Relaxed structures from a DFT study of interstitial Mo at the Lomer edge dislocation in Si (Fd-3m)

They can include metastable forms and reference structures, such as a clean host or a free molecule. Learned potentials proposed many of the starting structures, and made any amorphous part.

The defect in the dipole's cell (MoSi560, charge +2), relaxed in r2SCAN:
561
Lattice="19.118 -19.3038 -1.9265 19.1181 19.3038 1.9234 0 0 15.3992" pbc="T T T"
Si 19.305 -17.194 -0.002
Si 21.289 -15.826 -0.002
Si 17.544 -15.74 -0.002
Si 15.898 -11.677 -0.003
Si 19.639 -11.722 -0.003
Si 23.472 -11.725 -0.004
Si 12.126 -11.561 -0.002
Si 25.445 -10.368 -0.005
Si 10.196 -10.295 0
Si 14.052 -10.294 -0.001
Si 17.785 -10.313 -0.003
Si 21.556 -10.333 -0.004
Si 8.263 -6.473 0
Si 12.102 -6.473 -0.001
Si 15.811 -6.307 -0.004
Si 19.512 -6.191 -0.006
Si 23.37 -6.172 -0.009
Si 27.29 -6.091 -0.031
Si 31.245 -6.02 0.003
Si 10.185 -5.236 0.001
Si 6.482 -5.021 0.001
Si 13.888 -5.018 -0.001
Si 17.566 -4.807 -0.003
Si 21.376 -4.802 -0.005
Si 25.253 -4.751 -0.01
Si 29.211 -4.648 -0.029
Si 9 -1.243 0
Si 11.379 -1.242 0.001
Si 5.429 -0.76 -0.001
Si 14.96 -0.758 -0.003
Si 1.577 -0.7 -0.003
Si 18.831 -0.703 -0.004
Si 22.708 -0.666 -0.005
Si 26.652 -0.554 -0.004
Si 36.082 -0.588 -0.034
Si 33.281 -4.663 0.05
Si 31.841 -0.773 0.242
Si 18.953 -18.509 1.934
Si 21.423 -14.47 1.931
Si 17.626 -14.439 1.947
Si 19.566 -13.071 1.935
Si 23.414 -13.119 1.926
Si 15.835 -12.99 1.922
Si 10.186 -9.015 1.924
Si 14.043 -9.01 1.923
Si 17.777 -8.979 1.923
Si 21.545 -8.948 1.923
Si 25.434 -8.942 1.923
Si 29.301 -8.924 1.923
Si 8.257 -7.747 1.926
Si 12.122 -7.746 1.925
Si 15.89 -7.618 1.923
Si 19.62 -7.555 1.922
Si 23.459 -7.566 1.922
Si 27.35 -7.499 1.923
Si 10.186 -3.992 1.926
Si 6.584 -3.722 1.926
Si 13.787 -3.72 1.924
Si 17.357 -3.453 1.921
Si 21.165 -3.436 1.921
Si 25.057 -3.365 1.921
Si 28.963 -3.299 1.922
Si 33.16 -3.151 1.922
Si 8.502 -2.474 1.926
Si 11.873 -2.473 1.926
Si 31.011 -2.154 1.922
Si 5 -2.089 1.926
Si 15.383 -2.088 1.924
Si 19.171 -2.045 1.923
Si 23.002 -2.024 1.922
Si 26.916 -1.93 1.922
Si 35.899 -1.888 1.923
Mo 33.982 -0.504 1.92
Si 7.958 1.902 1.925
Si 12.445 1.902 1.925
Si 3.982 2.033 1.925
Si 16.442 2.026 1.924
Si 20.306 2.054 1.923
Si 24.114 2.092 1.923
Si 34.721 2.255 1.922
Si 31.043 2.427 1.921
Si 27.659 2.461 1.921
Si 10.2 3.12 1.924
Si 14.341 3.349 1.925
Si 6.071 3.355 1.924
Si 18.292 3.439 1.925
Si 22.131 3.457 1.925
Si 25.733 3.706 1.923
Si 32.952 3.703 1.921
Si 29.365 3.965 1.922
Si 8.258 7.489 1.923
Si 12.127 7.491 1.924
Si 16.029 7.578 1.925
Si 19.869 7.567 1.925
Si 23.608 7.618 1.924
Si 27.381 7.735 1.922
Si 10.189 8.933 1.924
Si 14.05 8.946 1.925
Si 17.946 8.966 1.926
Si 21.72 8.983 1.926
Si 25.46 9.003 1.924
Si 23.672 12.994 1.925
Si 19.969 13.109 1.92
Si 16.054 13.18 1.944
Si 18.091 14.485 1.9
Si 21.922 14.493 1.924
Si 31.84 -0.772 3.601
Si 15.895 -11.679 3.847
Si 12.127 -11.562 3.848
Si 10.196 -10.297 3.85
Si 14.052 -10.293 3.85
Si 17.783 -10.314 3.849
Si 15.811 -6.307 3.848
Si 19.512 -6.19 3.848
Si 31.246 -6.02 3.842
Si 17.566 -4.806 3.848
Si 21.376 -4.802 3.848
Si 33.281 -4.663 3.794
Si 14.96 -0.758 3.849
Si 18.831 -0.703 3.848
Si 22.708 -0.666 3.847
Si 26.653 -0.554 3.847
Si 20.656 0.713 3.85
Si 24.532 0.76 3.849
Si 34.296 0.932 3.84
Si 28.156 1.212 3.835
Si 30.551 1.15 3.82
Si 10.197 4.58 3.85
Si 14.214 4.747 3.85
Si 18.105 4.81 3.85
Si 21.923 4.813 3.849
Si 25.614 5.01 3.845
Si 33.027 5.02 3.837
Si 29.328 5.217 3.841
Si 12.155 6.045 3.85
Si 16.106 6.175 3.85
Si 23.689 6.303 3.848
Si 27.408 6.457 3.846
Si 31.242 6.468 3.846
Si 21.714 10.322 3.85
Si 25.449 10.289 3.848
Si 14.043 10.383 3.849
Si 17.939 10.36 3.85
Si 19.868 11.746 3.849
Si 23.607 11.68 3.85
Si 12.113 11.831 3.849
Si 16.02 11.752 3.849
Si 18.373 15.789 3.849
Si 22.137 15.849 3.85
Si 20.332 17.262 3.849
Si 19.245 -17.209 3.875
Si 17.425 -15.817 3.857
Si 21.248 -15.836 3.858
Si 19.642 -11.718 3.86
Si 23.473 -11.724 3.853
Si 25.445 -10.368 3.852
Si 21.559 -10.33 3.854
Si 8.263 -6.473 3.851
Si 12.102 -6.473 3.85
Si 23.37 -6.171 3.852
Si 27.29 -6.09 3.875
Si 10.185 -5.236 3.851
Si 6.482 -5.022 3.852
Si 13.888 -5.018 3.85
Si 25.254 -4.75 3.853
Si 29.212 -4.647 3.873
Si 9 -1.242 3.851
Si 11.379 -1.241 3.851
Si 5.429 -0.76 3.852
Si 1.577 -0.7 3.853
Si 36.083 -0.586 3.878
Si 7.556 0.555 3.85
Si 12.834 0.552 3.85
Si 3.631 0.682 3.85
Si 16.776 0.674 3.85
Si 6.183 4.75 3.851
Si 8.238 6.045 3.85
Si 19.974 6.197 3.85
Si 31.55 -1.911 5.692
Si 31.021 2.416 5.743
Si 18.857 -18.584 5.774
Si 17.591 -14.472 5.784
Si 21.411 -14.478 5.783
Si 19.542 -13.095 5.777
Si 23.405 -13.123 5.778
Si 15.825 -12.995 5.771
Si 10.186 -9.017 5.774
Si 14.042 -9.011 5.775
Si 17.775 -8.979 5.774
Si 21.545 -8.946 5.778
Si 25.43 -8.948 5.785
Si 29.303 -8.924 5.775
Si 8.258 -7.749 5.777
Si 12.121 -7.747 5.776
Si 15.888 -7.618 5.775
Si 19.619 -7.556 5.774
Si 23.46 -7.567 5.779
Si 27.344 -7.512 5.792
Si 10.185 -3.991 5.776
Si 6.578 -3.721 5.777
Si 13.791 -3.718 5.774
Si 17.37 -3.45 5.771
Si 21.201 -3.429 5.771
Si 25.15 -3.343 5.771
Si 33.452 -3.333 5.756
Si 29.295 -3.13 5.759
Si 8.498 -2.474 5.776
Si 11.873 -2.473 5.777
Si 4.986 -2.092 5.776
Si 15.39 -2.088 5.774
Si 19.19 -2.044 5.774
Si 23.05 -2.017 5.772
Si 35.564 -1.988 5.756
Si 27.052 -1.904 5.769
Si 7.947 1.902 5.777
Si 12.442 1.902 5.775
Si 3.955 2.032 5.778
Si 16.44 2.026 5.775
Si 20.302 2.054 5.773
Si 24.106 2.091 5.772
Si 34.544 2.142 5.835
Si 27.638 2.451 5.754
Si 10.194 3.12 5.775
Si 14.338 3.349 5.776
Si 6.055 3.353 5.776
Si 18.289 3.439 5.776
Si 22.125 3.458 5.776
Si 25.722 3.707 5.768
Si 32.907 3.721 5.761
Si 29.342 3.953 5.754
Si 8.258 7.489 5.776
Si 12.127 7.492 5.774
Si 16.029 7.578 5.774
Si 19.87 7.567 5.774
Si 23.609 7.617 5.772
Si 27.381 7.734 5.77
Si 10.189 8.933 5.775
Si 14.05 8.946 5.773
Si 17.947 8.966 5.773
Si 21.721 8.982 5.774
Si 25.46 9.002 5.773
Si 23.673 12.992 5.775
Si 19.97 13.109 5.779
Si 16.055 13.18 5.754
Si 18.092 14.484 5.798
Si 21.922 14.492 5.775
Si 19.207 -17.244 7.698
Si 21.222 -15.86 7.697
Si 17.393 -15.844 7.697
Si 15.891 -11.683 7.697
Si 19.631 -11.728 7.698
Si 23.469 -11.727 7.702
Si 12.122 -11.567 7.698
Si 25.442 -10.372 7.705
Si 14.047 -10.298 7.699
Si 17.779 -10.317 7.697
Si 21.552 -10.338 7.699
Si 8.264 -6.473 7.7
Si 12.104 -6.472 7.699
Si 15.815 -6.304 7.697
Si 19.521 -6.186 7.696
Si 23.391 -6.159 7.697
Si 27.342 -6.039 7.697
Si 31.27 -6.027 7.692
Si 10.186 -5.236 7.701
Si 6.483 -5.022 7.701
Si 13.89 -5.018 7.699
Si 17.573 -4.805 7.697
Si 21.39 -4.799 7.697
Si 25.284 -4.737 7.697
Si 33.335 -4.726 7.688
Si 29.302 -4.575 7.692
Si 8.995 -1.241 7.7
Si 11.376 -1.24 7.701
Si 5.412 -0.761 7.7
Si 14.962 -0.758 7.698
Si 1.547 -0.703 7.7
Si 18.835 -0.703 7.697
Si 22.716 -0.666 7.696
Si 35.911 -0.662 7.695
Si 26.664 -0.553 7.694
Si 31.945 -0.575 7.657
Si 7.545 0.552 7.7
Si 12.833 0.552 7.7
Si 3.608 0.676 7.7
Si 16.778 0.674 7.7
Si 20.659 0.713 7.699
Si 34.084 0.744 7.705
Si 24.536 0.762 7.698
Si 28.129 1.233 7.691
Si 30.511 1.229 7.693
Si 10.194 4.58 7.7
Si 6.176 4.749 7.701
Si 14.213 4.747 7.7
Si 18.104 4.81 7.7
Si 21.922 4.813 7.699
Si 25.612 5.008 7.693
Si 33.018 5.016 7.694
Si 29.324 5.206 7.682
Si 8.234 6.044 7.701
Si 12.153 6.045 7.699
Si 16.105 6.175 7.699
Si 19.973 6.198 7.7
Si 23.688 6.303 7.698
Si 27.408 6.452 7.691
Si 31.234 6.464 7.695
Si 21.718 10.317 7.701
Si 25.452 10.285 7.699
Si 14.044 10.383 7.696
Si 17.936 10.367 7.691
Si 19.873 11.741 7.702
Si 23.609 11.677 7.701
Si 12.115 11.833 7.692
Si 16.014 11.764 7.683
Si 22.118 15.849 7.699
Si 18.285 15.89 7.695
Si 20.311 17.262 7.698
Si 18.857 -18.584 9.622
Si 17.59 -14.472 9.61
Si 21.407 -14.482 9.613
Si 19.541 -13.097 9.617
Si 23.4 -13.13 9.618
Si 15.824 -12.996 9.623
Si 10.187 -9.017 9.623
Si 14.044 -9.011 9.621
Si 17.778 -8.978 9.62
Si 21.552 -8.942 9.618
Si 25.446 -8.93 9.621
Si 29.312 -8.918 9.622
Si 8.258 -7.749 9.626
Si 12.122 -7.747 9.624
Si 15.89 -7.618 9.622
Si 19.624 -7.554 9.62
Si 23.468 -7.561 9.619
Si 27.369 -7.481 9.621
Si 10.185 -3.99 9.625
Si 6.577 -3.72 9.626
Si 13.791 -3.717 9.623
Si 17.373 -3.45 9.621
Si 21.206 -3.428 9.62
Si 25.159 -3.341 9.621
Si 33.459 -3.343 9.622
Si 29.308 -3.12 9.622
Si 8.498 -2.475 9.625
Si 11.872 -2.472 9.626
Si 4.983 -2.093 9.625
Si 15.391 -2.088 9.623
Si 19.193 -2.044 9.623
Si 23.056 -2.017 9.622
Si 35.565 -2.017 9.621
Si 27.059 -1.898 9.622
Si 31.564 -1.902 9.622
Si 7.941 1.901 9.624
Si 12.441 1.901 9.624
Si 3.945 2.028 9.624
Si 16.441 2.026 9.624
Si 20.302 2.054 9.623
Si 24.106 2.092 9.623
Si 34.522 2.094 9.62
Si 27.633 2.463 9.62
Si 31.007 2.459 9.621
Si 10.191 3.119 9.624
Si 6.048 3.35 9.624
Si 14.338 3.349 9.625
Si 18.289 3.44 9.625
Si 22.124 3.459 9.626
Si 25.715 3.712 9.623
Si 32.922 3.714 9.62
Si 29.323 3.979 9.621
Si 8.258 7.489 9.626
Si 12.129 7.492 9.624
Si 16.03 7.58 9.623
Si 19.868 7.57 9.622
Si 23.61 7.614 9.624
Si 27.385 7.723 9.622
Si 10.192 8.934 9.625
Si 14.052 8.947 9.622
Si 17.945 8.972 9.619
Si 21.722 8.981 9.627
Si 25.464 8.996 9.624
Si 29.313 9.005 9.623
Si 23.675 12.993 9.624
Si 16.102 13.147 9.621
Si 19.968 13.118 9.621
Si 18.102 14.51 9.619
Si 21.924 14.491 9.624
Si 19.243 -17.211 11.522
Si 17.425 -15.817 11.538
Si 21.246 -15.839 11.538
Si 15.895 -11.679 11.545
Si 19.641 -11.719 11.533
Si 23.471 -11.728 11.538
Si 12.127 -11.563 11.547
Si 25.443 -10.373 11.536
Si 10.196 -10.297 11.55
Si 14.051 -10.294 11.547
Si 17.783 -10.315 11.544
Si 21.558 -10.332 11.538
Si 8.264 -6.473 11.549
Si 12.104 -6.473 11.548
Si 15.815 -6.306 11.546
Si 19.521 -6.187 11.544
Si 23.39 -6.162 11.545
Si 27.341 -6.041 11.546
Si 13.891 -5.018 11.548
Si 17.573 -4.806 11.546
Si 21.39 -4.8 11.545
Si 25.282 -4.739 11.546
Si 8.995 -1.241 11.549
Si 5.412 -0.761 11.549
Si 14.962 -0.758 11.547
Si 1.547 -0.703 11.548
Si 18.835 -0.703 11.546
Si 22.716 -0.666 11.546
Si 35.911 -0.662 11.547
Si 26.664 -0.553 11.549
Si 7.545 0.552 11.549
Si 12.833 0.552 11.549
Si 3.608 0.676 11.549
Si 16.778 0.674 11.549
Si 20.659 0.713 11.549
Si 34.084 0.744 11.537
Si 24.536 0.762 11.549
Si 28.129 1.233 11.55
Si 30.511 1.229 11.549
Si 10.195 4.58 11.548
Si 6.175 4.747 11.547
Si 14.214 4.747 11.549
Si 18.103 4.811 11.549
Si 21.919 4.816 11.549
Si 33.017 5.015 11.546
Si 8.234 6.041 11.548
Si 12.154 6.044 11.548
Si 16.105 6.177 11.549
Si 19.969 6.202 11.55
Si 31.233 6.463 11.548
Si 21.715 10.323 11.549
Si 25.452 10.286 11.547
Si 14.053 10.38 11.549
Si 17.948 10.357 11.549
Si 16.032 11.746 11.549
Si 23.61 11.678 11.549
Si 12.129 11.834 11.548
Si 19.871 11.751 11.549
Si 22.116 15.848 11.549
Si 18.29 15.874 11.548
Si 20.307 17.256 11.548
Si 31.27 -6.027 11.552
Si 10.187 -5.236 11.55
Si 6.483 -5.022 11.55
Si 33.334 -4.726 11.556
Si 29.301 -4.576 11.552
Si 11.376 -1.24 11.55
Si 31.945 -0.575 11.585
Si 25.613 5.007 11.551
Si 29.323 5.206 11.56
Si 23.689 6.301 11.551
Si 27.407 6.452 11.554
Si 17.626 -14.439 13.447
Si 34.544 2.141 13.406
Si 18.952 -18.511 13.464
Si 21.423 -14.47 13.463
Si 19.566 -13.072 13.459
Si 23.414 -13.119 13.467
Si 15.835 -12.99 13.472
Si 10.186 -9.016 13.473
Si 14.043 -9.011 13.471
Si 17.777 -8.98 13.468
Si 25.428 -8.951 13.458
Si 21.544 -8.95 13.466
Si 29.302 -8.925 13.469
Si 8.258 -7.748 13.475
Si 12.122 -7.747 13.474
Si 15.89 -7.619 13.471
Si 19.62 -7.556 13.468
Si 23.458 -7.569 13.465
Si 27.343 -7.514 13.452
Si 10.185 -3.991 13.474
Si 6.578 -3.721 13.475
Si 13.791 -3.719 13.472
Si 17.37 -3.451 13.47
Si 21.2 -3.43 13.469
Si 25.149 -3.344 13.471
Si 33.452 -3.334 13.488
Si 29.294 -3.131 13.484
Si 8.498 -2.474 13.474
Si 11.873 -2.473 13.474
Si 4.986 -2.092 13.475
Si 15.39 -2.088 13.473
Si 19.19 -2.044 13.472
Si 23.05 -2.018 13.471
Si 35.564 -1.988 13.487
Si 27.051 -1.905 13.474
Si 7.947 1.902 13.472
Si 12.442 1.902 13.473
Si 3.955 2.031 13.471
Si 16.44 2.026 13.473
Si 20.301 2.054 13.472
Si 24.105 2.092 13.472
Si 31.021 2.415 13.5
Si 27.638 2.45 13.487
Si 10.194 3.119 13.473
Si 14.339 3.349 13.474
Si 6.055 3.352 13.472
Si 18.289 3.44 13.475
Si 22.124 3.459 13.474
Si 25.722 3.707 13.478
Si 32.906 3.721 13.479
Si 29.342 3.953 13.488
Si 8.259 7.489 13.47
Si 12.129 7.492 13.473
Si 16.031 7.58 13.475
Si 19.868 7.57 13.477
Si 23.609 7.616 13.473
Si 27.381 7.734 13.474
Si 10.193 8.933 13.471
Si 14.052 8.947 13.475
Si 17.945 8.971 13.48
Si 21.721 8.982 13.473
Si 25.46 9.003 13.474
Si 23.675 12.993 13.473
Si 16.102 13.147 13.477
Si 19.968 13.119 13.477
Si 18.102 14.51 13.478
Si 21.924 14.491 13.474
Si 31.55 -1.911 13.551
Si 7.556 0.554 15.399
Si 12.834 0.552 15.399
Si 3.631 0.682 15.4
Si 16.776 0.674 15.399
Si 20.655 0.712 15.397
Si 24.531 0.761 15.396
Si 34.298 0.934 15.402
Si 30.551 1.149 15.422
Si 28.156 1.211 15.407
Si 10.198 4.58 15.398
Si 14.215 4.747 15.399
Si 6.183 4.75 15.396
Si 18.105 4.81 15.4
Si 21.923 4.813 15.399
Si 25.614 5.01 15.4
Si 33.027 5.02 15.403
Si 29.327 5.217 15.4
Si 8.238 6.045 15.396
Si 12.155 6.045 15.398
Si 16.106 6.175 15.4
Si 19.974 6.198 15.4
Si 23.689 6.304 15.4
Si 27.408 6.457 15.399
Si 31.242 6.468 15.397
Si 21.717 10.318 15.398
Si 25.45 10.289 15.398
Si 14.044 10.383 15.401
Si 17.935 10.367 15.407
Si 19.873 11.742 15.396
Si 23.607 11.679 15.399
Si 12.115 11.832 15.405
Si 16.013 11.764 15.415
Si 22.118 15.849 15.398
Si 18.284 15.89 15.401
Si 20.311 17.262 15.399
